Relaxed crystal structures

Y5GeS4 (I4/m), relaxed in r2SCAN+rVV10:
{"group": "I4/m", "cell": {"a": 8.842, "c": 5.588}, "sites": [["Y", "2a", 0, 0, 0], ["Y", "8h", 0.2006, 0.3996, 0], ["Ge", "2b", 0, 0, 0.5], ["S", "8h", 0.1, 0.6983, 0]]}

Er5GaS4 (I4/m), relaxed in r2SCAN+rVV10:
{"group": "I4/m", "cell": {"a": 8.725, "c": 5.497}, "sites": [["Er", "2a", 0, 0, 0], ["Er", "8h", 0.2006, 0.4003, 0], ["Ga", "2b", 0, 0, 0.5], ["S", "8h", 0.0993, 0.6976, 0]]}

Ho5BeS4 (I4/m), relaxed in r2SCAN+rVV10:
{"group": "I4/m", "cell": {"a": 8.674, "c": 5.476}, "sites": [["Ho", "2a", 0, 0, 0], ["Ho", "8h", 0.2059, 0.4015, 0], ["Be", "2b", 0, 0, 0.5], ["S", "8h", 0.0969, 0.6962, 0]]}

PbY5Te4 (I4/m), relaxed in r2SCAN+rVV10:
{"group": "I4/m", "cell": {"a": 9.764, "c": 6.16}, "sites": [["Pb", "2a", 0, 0, 0], ["Y", "2b", 0, 0, 0.5], ["Y", "8h", 0.1003, 0.2934, 0], ["Te", "8h", 0.1975, 0.5975, 0]]}

Th5GeSb4 (I4/m), relaxed in r2SCAN+rVV10:
{"group": "I4/m", "cell": {"a": 9.957, "c": 6.302}, "sites": [["Th", "2a", 0, 0, 0], ["Th", "8h", 0.2152, 0.4024, 0], ["Ge", "2b", 0, 0, 0.5], ["Sb", "8h", 0.0941, 0.6965, 0]]}

Th5BSb4 (I4/m), relaxed in r2SCAN+rVV10:
{"group": "I4/m", "cell": {"a": 9.814, "c": 6.245}, "sites": [["Th", "2a", 0, 0, 0], ["Th", "8h", 0.235, 0.4067, 0], ["B", "2b", 0, 0, 0.5], ["Sb", "8h", 0.0878, 0.6924, 0]]}

PbY5Te4 (I4/m), relaxed in r2SCAN:
{"group": "I4/m", "cell": {"a": 9.81, "c": 6.188}, "sites": [["Pb", "2a", 0, 0, 0], ["Y", "2b", 0, 0, 0.5], ["Y", "8h", 0.1003, 0.2928, 0], ["Te", "8h", 0.1974, 0.5975, 0]]}

Y5BTe4 (I4/m), relaxed in r2SCAN+rVV10:
{"group": "I4/m", "cell": {"a": 9.536, "c": 5.998}, "sites": [["Y", "2a", 0, 0, 0], ["Y", "8h", 0.2462, 0.4086, 0], ["B", "2b", 0, 0, 0.5], ["Te", "8h", 0.0879, 0.6917, 0]]}
